Relaxed structures from a DFT study of these cases:
- N on O's site with added H near the interface of amorphous Al2O3 on amorphous InGaZn4O7
- N on O's site near the interface of amorphous Al2O3 on amorphous InGaZn4O7

They can include metastable forms and reference structures, such as a clean host or a free molecule. Learned potentials proposed many of the starting structures, and made any amorphous part.

A periodic cell (Al52Ga11HIn11NO154Zn44, charge +4, net moment 2 μB), relaxed in r2SCAN:
274
Lattice="11 0 0 0 11 0 0 0 25.5228" pbc="T T T"
O 2.197 0.299 0.036
Al 3.633 1.333 0.022
Zn 0.559 1.318 0.097
O 5.602 3.962 0.149
Zn 3.616 4.351 0.056
Zn 2.424 6.813 0.129
Al 10.657 4.602 0.325
O 8.543 7.649 0.284
Zn 10.56 7.901 0.413
Zn 5.091 8.634 0.358
Ga 6.674 0.495 0.49
In 7.367 5.727 0.485
O 7.008 9.715 0.59
O 3.212 8.768 0.739
Zn 8.646 2.357 1.339
O 3.011 5.588 1.432
O 6.019 7.164 1.43
O 4 1.897 1.68
O 10.45 1.611 1.784
O 7.776 4.075 2.008
O 6.918 1.405 2.099
O 0.815 7.615 2.141
In 7.725 8.468 2.129
O 10.788 4.536 2.153
In 5.73 3.191 2.257
Zn 4.462 6.508 2.385
Zn 1.365 5.753 2.53
Zn 2.368 8.851 2.52
Zn 10.734 10.925 2.665
O 9.545 9.44 2.898
Ga 3.096 0.946 2.99
O 1.712 10.668 2.976
Zn 0.378 2.768 3.122
O 4.869 4.834 3.321
O 8.525 6.86 3.277
In 9.024 4.754 3.567
Zn 10.523 7.803 3.56
O 3.799 7.923 3.592
O 6.984 9.644 3.691
Zn 6.385 0.615 3.804
O 2.189 2.391 3.816
O 4.437 10.986 3.806
O 1.993 5.461 4.428
Zn 5.228 9.022 4.394
O 5.509 2.45 4.455
In 3.451 3.834 4.645
Ga 8.733 10.098 4.563
O 10.377 0.194 4.738
O 10.252 3.334 4.698
Zn 5.726 5.72 4.825
O 0.983 8.467 4.913
Zn 2.636 7.309 5.048
Zn 1.194 10.427 4.959
O 7.577 4.97 5.143
O 10.079 6.284 5.153
Ga 8.15 6.979 5.167
O 7.769 0.505 5.397
O 6.346 7.392 5.466
Zn 4.443 0.699 5.636
In 0.441 4.801 5.739
O 8.963 8.641 5.709
Zn 9.517 1.631 5.84
O 4.714 4.586 6.124
O 2.553 0.181 6.163
In 6.573 3.289 6.165
O 5.118 9.813 6.206
In 10.774 7.918 6.528
O 1.867 3.555 6.659
O 3.389 7.732 6.78
Zn 1.635 1.617 6.946
Zn 6.732 10.78 6.896
O 5.537 1.507 7.132
O 8.348 2.578 7.222
Zn 5.608 8.097 7.204
Zn 3.316 9.641 7.229
O 0.717 6.193 7.434
O 10.816 1.392 7.495
N 8.73 7.04 7.8
O 0.747 9.236 7.838
Zn 4.674 5.049 7.976
O 8.772 5.835 8.156
Zn 2.56 6.805 8.195
O 6.332 4.06 8.338
O 6.738 9.525 8.389
Zn 9.848 2.726 8.511
Ga 1.942 3.822 8.509
Zn 4.263 1.262 8.597
O 5.468 6.739 8.601
H 1.115 8.721 8.601
Zn 6.992 2.276 8.72
Zn 0.121 10.902 8.659
O 2.552 2.131 8.911
O 3.883 10.372 8.948
Zn 10.669 5.823 9.04
O 3.072 5.109 9.143
O 0.231 3.968 9.308
Zn 6.961 5.511 9.364
In 8.23 8.705 9.568
O 2.139 7.881 9.717
O 9.545 10.294 9.655
O 5.764 1.39 9.976
Zn 5.635 10.269 10.047
O 8.617 2.222 10.072
O 1.159 0.017 10.299
O 10.379 7.153 10.341
Zn 5.352 7.338 10.407
O 7.452 7.008 10.511
In 2.825 9.664 10.693
Ga 8.582 0.471 10.777
In 2.157 1.725 11.025
Ga 1.056 7.332 11.102
O 7.309 10.191 11.142
O 6.57 3.975 11.293
Zn 3.43 5.102 11.286
O 4.721 8.892 11.275
Ga 5.379 2.482 11.403
Ga 8.325 3.498 11.435
Zn 0.36 4.388 11.431
O 3.697 3.202 11.474
Zn 10.797 10.087 11.49
O 9.496 4.869 11.652
O 3.528 0.348 11.788
Zn 8.938 6.927 11.833
O 1.651 5.774 11.96
O 4.893 6.168 11.953
O 0.674 2.662 12.137
O 1.201 8.875 12.06
O 9.699 0.489 12.204
O 9.394 8.703 12.582
Zn 6.391 5.348 12.834
O 8.379 2.561 13.014
Zn 4.719 7.878 13.037
Zn 7.748 9.639 13.025
O 5.645 1.594 13.089
Ga 10.179 1.993 13.221
Al 4.13 0.511 13.412
O 8.011 6.231 13.578
Zn 10.971 8.597 13.708
Zn 9.646 5.267 13.815
O 2.965 7.523 13.845
Zn 4.279 3.284 14.115
Al 1.959 6.071 14.052
O 0.152 6.654 14.13
O 6.381 8.352 14.058
Ga 7 2.361 14.226
Zn 1.586 2.648 14.185
O 2.673 4.419 14.172
O 3.214 1.659 14.264
O 6.148 4.068 14.319
O 4.222 9.951 14.314
O 0.262 1.177 14.38
O 10.461 3.673 14.356
O 7.183 10.704 14.563
O 1.213 9.591 14.842
Al 2.835 8.894 14.948
Al 7.577 7.328 14.973
Al 5.789 9.778 15.255
Al 0.344 10.962 15.575
O 7.772 1.881 15.808
O 9.121 7.779 15.782
O 1.699 5.981 15.912
O 9.674 10.389 15.922
Al 8.1 0.169 15.998
O 4.276 5.692 15.967
Al 0.068 6.738 16.002
Al 10.72 3.748 16.103
Al 2.883 4.463 16.135
Al 5.849 4.787 16.078
O 1.458 3.23 16.225
O 4.581 3.243 16.153
O 6.755 6.389 16.171
O 5.323 0.15 16.538
O 10.04 5.384 16.506
O 3.178 8.382 16.583
O 6.476 8.918 16.658
O 7.357 4.157 16.978
Al 9.713 8.952 16.979
O 0.85 0.525 17.073
Al 4.818 1.778 17.117
O 0.314 8.18 17.061
O 9.815 2.853 17.244
Al 3.529 6.496 17.421
Al 1.588 1.978 17.53
Al 8.548 5.323 17.547
Al 7.924 2.526 17.565
O 7.725 0.04 17.741
Al 6.424 7.455 17.77
Al 1.904 8.635 17.836
O 3.259 1.518 17.919
O 3.016 4.741 17.898
Al 6.082 10.253 17.981
O 6.138 2.333 18.214
O 5.049 6.501 18.397
O 7.796 6.6 18.516
O 2.425 7.187 18.623
O 9.451 9.431 18.663
O 2.208 10.032 18.827
O 1.071 2.938 18.908
O 5.918 8.8 19.02
O 8.761 1.91 19.128
Al 10.185 3.059 19.119
O 9.174 4.571 19.092
Al 3.315 0.338 19.247
O 5.078 0.126 19.317
Al 8.933 0.146 19.261
Al 2.482 4.18 19.456
Al 5.719 3.102 19.73
O 3.909 3.108 20.077
O 6.452 4.694 20.056
O 1.122 5.277 20.066
Al 8.177 5.62 20.143
Al 5.186 5.931 20.07
O 0.71 8.401 20.125
Al 9.982 8.51 20.062
O 10.664 0.241 20.261
Al 1.999 6.95 20.323
Al 1.176 10.133 20.412
O 9.298 7.006 20.456
Al 5 8.66 20.54
O 3.56 5.588 20.625
O 7.737 10.783 20.563
O 2.433 0.429 20.789
Al 6.091 0.345 20.861
O 10.53 3.011 20.96
O 3.272 8.352 20.957
O 5.862 2.063 21.151
O 5.835 7.182 21.162
Al 0.571 4.345 21.425
Al 10.741 1.405 21.681
O 9.516 9.178 21.662
O 5.279 9.98 21.655
Al 4.192 2.62 21.824
O 8.384 5.529 22.01
O 2.185 3.75 22.068
O 1.806 6.628 22.13
Al 9.013 7.282 22.186
Al 8.38 10.455 22.241
O 0.949 10.053 22.358
O 9.235 1.087 22.533
Al 3.277 5.35 22.491
Al 2.343 0.306 22.582
Al 2.935 8.094 22.718
O 3.94 1.148 22.794
O 4.678 4.073 22.78
O 6.824 0.312 22.997
O 1.054 1.598 22.985
O 10.801 4.801 22.975
Al 5.94 7.25 23.035
O 7.629 7.904 23.032
O 4.177 6.862 23.149
Al 8.971 4.549 23.305
O 10.4 7.485 23.302
O 7.553 3.362 23.36
Al 10.601 9.307 23.37
Al 5.066 10.563 23.382
Al 7.894 1.645 23.525
O 3.252 9.846 23.497
Al 0.779 6.359 23.634
Al 1.648 3.273 23.788
Al 6.029 4.187 23.896
O 8.946 9.912 23.926
O 2.309 5.119 24.111
O 6.468 5.863 24.097
O 5.762 8.865 24.096
O 1.889 7.886 24.19
Al 7.705 8.836 24.581
O 3.031 2.738 24.771
Al 2.115 9.557 25.007
O 5.066 0.401 25.096
O 0.407 3.185 25.13
O 9.048 4.734 25.098
O 0.286 9.562 25.1
O 8.029 1.479 25.256
O 0.365 6.149 25.437

A periodic cell (Al52Ga11HIn11NO154Zn44, charge +2), relaxed in r2SCAN:
274
Lattice="11 0 0 0 11 0 0 0 25.5228" pbc="T T T"
Al 3.635 1.355 0.022
Zn 0.567 1.365 0.13
Zn 3.587 4.388 0.08
O 5.588 3.979 0.158
Zn 2.333 6.88 0.235
O 8.531 7.644 0.314
Al 10.654 4.622 0.355
Zn 5.071 8.644 0.374
Ga 6.675 0.496 0.521
In 7.357 5.727 0.516
Zn 10.537 7.926 0.504
O 7.001 9.714 0.606
O 3.188 8.805 0.761
Zn 8.625 2.404 1.361
O 5.983 7.17 1.416
O 2.977 5.608 1.454
O 3.985 1.914 1.675
O 10.435 1.649 1.766
O 7.782 4.122 2.041
O 6.905 1.44 2.103
O 10.776 4.556 2.168
O 0.787 7.631 2.179
In 7.686 8.442 2.182
In 5.725 3.229 2.278
Zn 4.431 6.536 2.413
Zn 1.334 5.764 2.61
Zn 2.338 8.881 2.564
Zn 10.712 10.941 2.616
O 9.526 9.46 2.82
Ga 3.062 0.986 2.995
O 1.681 10.702 2.957
Zn 0.334 2.781 3.158
O 4.884 4.881 3.321
O 8.41 6.91 3.422
Zn 10.463 7.839 3.642
O 3.779 7.961 3.597
O 6.94 9.724 3.648
In 9.009 4.855 3.651
O 4.392 0.03 3.816
Zn 6.325 0.676 3.823
O 2.175 2.438 3.801
O 5.496 2.517 4.418
O 2.05 5.46 4.444
Zn 5.24 9.029 4.41
Ga 8.701 10.166 4.494
O 10.341 0.274 4.653
O 10.227 3.331 4.723
In 3.489 3.836 4.663
Zn 5.769 5.75 4.83
O 10.22 6.237 4.986
O 0.984 8.482 4.963
Zn 1.105 10.435 4.958
Zn 2.625 7.319 5.065
O 7.566 4.969 5.226
O 7.729 0.553 5.365
Ga 8.154 7.034 5.473
O 6.303 7.457 5.459
O 9.071 8.742 5.571
Zn 4.345 0.664 5.661
In 0.478 4.774 5.744
Zn 9.487 1.657 5.832
O 4.718 4.63 6.136
O 2.469 0.163 6.163
In 6.557 3.297 6.193
O 5.06 9.836 6.207
In 10.774 7.834 6.582
O 1.895 3.509 6.657
O 3.386 7.736 6.794
Zn 6.676 10.843 6.868
Zn 1.601 1.596 7.008
O 5.449 1.533 7.075
O 8.313 2.52 7.246
Zn 5.485 8.118 7.172
Zn 3.191 9.635 7.261
O 0.829 6.096 7.443
N 8.85 7.055 7.402
O 10.773 1.344 7.506
O 0.825 9.212 7.847
Zn 4.7 5.04 8.015
O 8.912 5.698 7.993
Zn 2.586 6.764 8.203
O 6.332 4.048 8.335
O 6.74 9.639 8.383
Zn 9.832 2.724 8.506
Ga 1.943 3.831 8.503
O 5.524 6.751 8.541
Zn 4.242 1.236 8.59
H 1.157 8.703 8.629
Zn 0.071 10.844 8.664
Zn 6.987 2.288 8.769
O 2.534 2.121 8.915
O 3.886 10.348 8.943
Zn 7.213 5.635 8.951
Zn 10.571 5.774 8.96
In 8.37 8.504 8.961
O 3.107 5.072 9.177
O 0.249 3.919 9.324
O 9.49 10.153 9.649
O 2.205 7.838 9.732
O 5.703 1.397 9.941
Zn 5.715 10.23 10.05
O 8.62 2.173 10.062
O 7.547 7.081 10.325
O 1.167 10.954 10.269
O 10.461 7.062 10.355
Zn 5.526 7.296 10.391
In 2.867 9.629 10.689
Ga 8.579 0.392 10.76
In 2.129 1.68 11.005
Ga 1.121 7.266 11.096
O 4.766 8.838 11.242
Zn 3.488 5.057 11.275
O 7.161 10.468 11.35
Ga 5.359 2.406 11.425
Ga 8.314 3.434 11.426
O 6.554 3.856 11.385
Zn 0.357 4.376 11.37
Zn 10.773 9.964 11.413
O 3.681 3.149 11.527
O 9.482 4.811 11.639
Zn 8.924 7.013 11.706
O 3.491 0.316 11.83
O 4.947 6.143 11.93
O 1.695 5.721 11.995
O 9.822 0.491 12.088
O 1.22 8.822 12.052
O 0.716 2.673 12.162
O 9.395 8.717 12.604
Zn 6.426 5.29 12.81
O 8.399 2.486 13.02
Zn 4.739 7.849 12.995
Zn 7.724 9.645 13.008
O 5.591 1.592 13.165
Ga 10.203 1.954 13.172
Al 4.089 0.495 13.452
O 8.024 6.244 13.519
Zn 9.673 5.272 13.694
Zn 10.993 8.59 13.682
O 2.993 7.501 13.844
Al 1.974 6.048 14.017
Zn 4.289 3.232 14.107
O 0.168 6.648 14.125
O 6.382 8.342 14.068
Ga 7.016 2.338 14.225
Zn 1.579 2.663 14.161
O 2.709 4.407 14.195
O 3.175 1.623 14.338
O 10.465 3.696 14.341
O 6.178 4.053 14.343
O 4.223 9.934 14.336
O 0.229 1.197 14.415
O 7.197 10.686 14.602
O 1.226 9.583 14.844
Al 7.6 7.305 14.932
Al 2.846 8.869 14.944
Al 5.796 9.761 15.254
Al 0.357 10.958 15.575
O 7.768 1.874 15.833
O 9.117 7.781 15.782
O 1.722 5.985 15.902
Al 8.112 0.166 16.018
O 4.301 5.695 15.984
Al 0.085 6.727 15.985
O 9.689 10.391 15.954
Al 10.714 3.757 16.081
Al 2.901 4.461 16.126
Al 5.865 4.782 16.065
O 1.454 3.242 16.228
O 4.581 3.242 16.159
O 6.794 6.381 16.166
O 10.057 5.392 16.529
O 5.314 0.148 16.553
O 3.177 8.37 16.589
O 6.429 8.906 16.679
O 7.357 4.159 17
Al 9.72 8.939 16.98
O 0.873 0.519 17.075
Al 4.817 1.776 17.117
O 0.319 8.168 17.062
O 9.82 2.864 17.242
Al 3.526 6.498 17.419
Al 1.592 1.987 17.517
Al 8.55 5.336 17.542
Al 7.927 2.535 17.566
O 7.719 0.011 17.757
Al 6.425 7.449 17.769
Al 1.905 8.633 17.834
O 3.26 1.525 17.932
O 3.016 4.744 17.899
Al 6.067 10.242 17.984
O 6.138 2.327 18.224
O 5.046 6.51 18.407
O 7.794 6.601 18.527
O 2.425 7.189 18.633
O 9.462 9.422 18.67
O 2.203 10.025 18.838
O 1.074 2.936 18.908
O 5.931 8.799 19.044
O 8.77 1.902 19.117
Al 10.189 3.063 19.109
O 9.171 4.572 19.097
O 5.067 0.118 19.331
Al 8.926 0.136 19.262
Al 3.306 0.337 19.251
Al 2.476 4.181 19.452
Al 5.712 3.105 19.731
O 3.905 3.118 20.082
O 6.448 4.696 20.062
O 1.123 5.28 20.073
Al 8.177 5.621 20.147
Al 5.187 5.939 20.078
Al 9.983 8.51 20.076
O 0.71 8.4 20.15
O 10.662 0.238 20.273
Al 2.008 6.953 20.335
Al 1.173 10.132 20.427
O 9.297 7.007 20.465
O 3.561 5.599 20.633
Al 5.008 8.663 20.556
O 7.737 10.794 20.575
O 2.43 0.425 20.8
Al 6.087 0.349 20.867
O 10.53 3.011 20.955
O 3.28 8.358 20.971
O 5.854 2.067 21.153
O 5.843 7.183 21.176
Al 0.569 4.345 21.43
Al 10.737 1.409 21.688
O 9.503 9.181 21.669
O 5.285 9.984 21.67
Al 4.184 2.631 21.831
O 8.379 5.53 22.017
O 2.189 3.755 22.067
O 1.81 6.638 22.139
Al 9.01 7.286 22.197
Al 8.378 10.461 22.256
O 0.937 10.065 22.38
O 9.233 1.095 22.547
Al 3.274 5.358 22.502
Al 2.336 0.317 22.598
Al 2.943 8.094 22.736
O 3.936 1.157 22.799
O 4.68 4.082 22.782
O 6.825 0.32 23.007
O 1.052 1.617 22.981
O 10.796 4.805 22.974
Al 5.944 7.252 23.054
O 7.631 7.906 23.056
O 4.183 6.861 23.153
Al 8.966 4.559 23.322
O 10.406 7.487 23.295
O 7.547 3.366 23.372
Al 10.598 9.303 23.397
Al 5.069 10.565 23.398
Al 7.894 1.65 23.548
O 3.252 9.851 23.5
Al 0.788 6.368 23.653
Al 1.649 3.296 23.795
Al 6.021 4.194 23.913
O 8.942 9.912 23.941
O 2.292 5.127 24.11
O 6.478 5.865 24.106
O 5.754 8.868 24.107
O 1.899 7.888 24.206
Al 7.705 8.836 24.614
O 3.042 2.765 24.767
Al 2.106 9.573 25.014
O 5.068 0.413 25.103
O 0.415 3.219 25.134
O 9.046 4.736 25.11
O 0.282 9.551 25.12
O 8.027 1.487 25.275
O 0.344 6.175 25.446
O 2.187 0.329 25.514

A periodic cell (Al52Ga11HIn11NO154Zn44, charge +3, net moment 1 μB), relaxed in r2SCAN:
274
Lattice="11 0 0 0 11 0 0 0 25.5228" pbc="T T T"
O 2.197 0.314 0.014
Al 3.639 1.344 0.02
Zn 0.569 1.342 0.121
Zn 3.609 4.369 0.065
O 5.602 3.967 0.153
Zn 2.385 6.843 0.181
Al 10.657 4.612 0.344
O 8.543 7.643 0.314
Zn 5.086 8.642 0.375
Ga 6.681 0.49 0.512
In 7.364 5.722 0.497
Zn 10.555 7.908 0.452
O 7.011 9.709 0.615
O 3.202 8.784 0.754
Zn 8.64 2.38 1.356
O 3.001 5.595 1.443
O 6.01 7.163 1.426
O 3.999 1.908 1.676
O 10.446 1.63 1.783
O 7.783 4.101 2.027
O 6.918 1.42 2.107
O 10.781 4.552 2.166
O 0.804 7.615 2.153
In 7.71 8.443 2.176
In 5.733 3.205 2.268
Zn 4.455 6.518 2.396
Zn 2.352 8.865 2.547
Zn 1.36 5.752 2.567
Zn 10.722 10.931 2.647
O 9.544 9.442 2.886
Ga 3.088 0.967 2.99
O 1.702 10.693 2.957
Zn 0.356 2.777 3.147
O 4.885 4.855 3.32
O 8.471 6.895 3.403
In 9.012 4.816 3.612
Zn 10.489 7.793 3.58
O 3.804 7.943 3.586
O 6.978 9.68 3.69
O 4.421 0.005 3.81
Zn 6.368 0.637 3.819
O 2.187 2.414 3.809
O 5.503 2.478 4.436
O 2.028 5.46 4.437
Zn 5.249 9.017 4.408
In 3.48 3.832 4.65
Ga 8.735 10.12 4.555
O 10.37 0.24 4.702
O 10.241 3.347 4.713
Zn 5.761 5.732 4.824
O 1.02 8.495 4.891
Zn 1.171 10.455 4.948
Zn 2.654 7.311 5.044
O 10.175 6.287 5.085
O 7.576 4.952 5.193
O 7.757 0.522 5.39
Ga 8.168 6.976 5.417
O 6.323 7.424 5.463
Zn 4.404 0.684 5.645
In 0.466 4.791 5.747
O 9.034 8.71 5.717
Zn 9.502 1.645 5.841
O 4.719 4.606 6.127
O 2.521 0.178 6.171
In 6.566 3.284 6.181
O 5.092 9.822 6.211
In 10.831 7.903 6.503
O 1.875 3.539 6.672
O 3.368 7.739 6.787
Zn 6.709 10.804 6.892
Zn 1.62 1.605 6.991
O 5.494 1.514 7.105
O 8.325 2.536 7.238
Zn 5.539 8.101 7.186
Zn 3.277 9.645 7.245
O 0.731 6.178 7.441
O 10.793 1.372 7.505
N 8.657 6.907 7.469
O 0.735 9.231 7.851
Zn 4.677 5.037 7.994
O 8.835 5.678 7.998
Zn 2.556 6.781 8.197
O 6.332 4.054 8.333
O 6.769 9.55 8.381
Zn 9.829 2.719 8.515
Ga 1.935 3.82 8.521
Zn 4.252 1.243 8.602
O 5.481 6.739 8.565
H 1.12 8.716 8.608
Zn 0.072 10.885 8.679
Zn 6.987 2.279 8.751
O 2.535 2.119 8.916
Zn 10.557 5.789 8.992
O 3.906 10.349 8.95
Zn 7.098 5.578 9.141
In 8.425 8.507 9.087
O 3.078 5.095 9.155
O 0.225 3.956 9.309
O 2.14 7.879 9.698
O 9.493 10.204 9.661
O 5.719 1.404 9.95
Zn 5.706 10.22 10.042
O 8.616 2.193 10.067
O 10.377 7.151 10.296
O 1.164 10.98 10.281
O 7.519 7.052 10.36
Zn 5.467 7.32 10.398
In 2.849 9.64 10.69
Ga 8.557 0.419 10.778
In 2.14 1.695 11.024
Ga 1.055 7.304 11.065
O 6.558 3.909 11.345
Zn 3.455 5.085 11.285
O 4.737 8.85 11.255
O 7.172 10.412 11.313
Ga 5.365 2.443 11.415
Ga 8.316 3.466 11.427
Zn 0.351 4.38 11.393
Zn 10.772 10.018 11.447
O 3.682 3.177 11.494
O 9.481 4.854 11.625
O 3.501 0.324 11.816
Zn 8.896 7.004 11.761
O 1.653 5.76 11.948
O 4.925 6.155 11.936
O 1.194 8.836 12.044
O 9.777 0.504 12.125
O 0.697 2.674 12.151
O 9.383 8.72 12.603
Zn 6.403 5.309 12.822
O 8.389 2.528 13.017
Zn 4.727 7.861 13.014
Zn 7.715 9.651 13.016
O 5.604 1.607 13.137
Ga 10.189 1.976 13.192
Al 4.104 0.505 13.437
O 8.012 6.246 13.534
Zn 9.659 5.278 13.729
Zn 10.978 8.598 13.692
O 2.975 7.517 13.841
Al 1.96 6.069 14.033
Zn 4.282 3.256 14.114
O 0.155 6.654 14.123
O 6.375 8.349 14.067
Ga 7.008 2.35 14.227
Zn 1.577 2.665 14.169
O 2.691 4.423 14.173
O 3.184 1.643 14.302
O 10.461 3.696 14.341
O 6.165 4.063 14.338
O 4.219 9.946 14.33
O 0.235 1.198 14.405
O 7.184 10.7 14.593
O 1.217 9.592 14.838
Al 7.588 7.318 14.948
Al 2.838 8.885 14.945
Al 5.788 9.772 15.259
Al 0.348 10.963 15.574
O 7.768 1.882 15.824
O 9.119 7.783 15.781
O 1.705 5.988 15.902
O 9.68 10.394 15.943
Al 8.104 0.171 16.013
O 4.288 5.699 15.975
Al 0.069 6.737 15.99
Al 10.712 3.758 16.085
Al 2.889 4.47 16.126
Al 5.857 4.788 16.072
O 1.453 3.243 16.222
O 4.577 3.246 16.157
O 6.779 6.387 16.168
O 10.046 5.392 16.519
O 5.313 0.151 16.551
O 3.174 8.377 16.585
O 6.446 8.914 16.674
O 7.354 4.161 16.994
Al 9.715 8.948 16.981
O 0.867 0.523 17.071
Al 4.816 1.781 17.119
O 0.315 8.177 17.061
O 9.818 2.863 17.241
Al 3.529 6.502 17.422
Al 1.59 1.987 17.518
Al 8.548 5.332 17.545
Al 7.925 2.535 17.567
O 7.719 0.025 17.754
Al 6.426 7.454 17.771
Al 1.903 8.636 17.834
O 3.258 1.526 17.928
O 3.013 4.748 17.895
Al 6.071 10.248 17.985
O 6.137 2.332 18.222
O 5.05 6.507 18.403
O 7.796 6.603 18.524
O 2.426 7.192 18.63
O 9.457 9.428 18.67
O 2.203 10.03 18.835
O 1.073 2.94 18.905
O 5.927 8.8 19.037
O 8.768 1.907 19.121
Al 10.188 3.063 19.111
O 9.174 4.573 19.096
Al 3.308 0.34 19.25
O 5.069 0.122 19.328
Al 8.928 0.142 19.263
Al 2.479 4.181 19.448
Al 5.715 3.106 19.733
O 3.906 3.117 20.079
O 6.452 4.696 20.063
O 1.127 5.278 20.072
Al 8.179 5.621 20.147
Al 5.19 5.938 20.077
O 0.71 8.4 20.143
Al 9.983 8.512 20.073
O 10.664 0.237 20.271
Al 2.007 6.953 20.331
Al 1.176 10.133 20.422
O 9.296 7.009 20.464
O 3.564 5.598 20.631
Al 5.006 8.664 20.552
O 7.738 10.792 20.574
O 2.432 0.428 20.798
Al 6.088 0.349 20.865
O 10.534 3.01 20.957
O 3.278 8.358 20.967
O 5.854 2.066 21.154
O 5.843 7.185 21.173
Al 0.576 4.341 21.428
Al 10.74 1.407 21.686
O 9.51 9.18 21.672
O 5.287 9.983 21.668
Al 4.182 2.628 21.829
O 8.387 5.528 22.016
O 2.193 3.75 22.07
O 1.812 6.633 22.136
Al 9.014 7.283 22.196
Al 8.38 10.459 22.254
O 0.946 10.059 22.373
O 9.237 1.09 22.545
Al 3.28 5.356 22.497
Al 2.341 0.312 22.594
Al 2.942 8.095 22.729
O 3.939 1.154 22.802
O 4.681 4.078 22.782
O 6.828 0.317 23.009
O 1.054 1.609 22.985
O 10.806 4.798 22.977
Al 5.945 7.252 23.049
O 7.635 7.9 23.056
O 4.183 6.864 23.154
Al 8.975 4.55 23.314
O 10.407 7.485 23.302
O 7.556 3.362 23.368
Al 10.601 9.305 23.386
Al 5.072 10.564 23.395
Al 7.898 1.646 23.543
O 3.256 9.848 23.502
Al 0.788 6.362 23.644
Al 1.65 3.286 23.794
Al 6.029 4.187 23.902
O 8.945 9.911 23.941
O 2.305 5.123 24.111
O 6.473 5.861 24.102
O 5.764 8.867 24.11
O 1.897 7.887 24.2
Al 7.71 8.833 24.609
O 3.039 2.752 24.771
Al 2.115 9.564 25.014
O 5.073 0.405 25.105
O 0.416 3.201 25.139
O 9.051 4.734 25.104
O 0.287 9.555 25.113
O 8.033 1.482 25.272
O 0.36 6.158 25.441
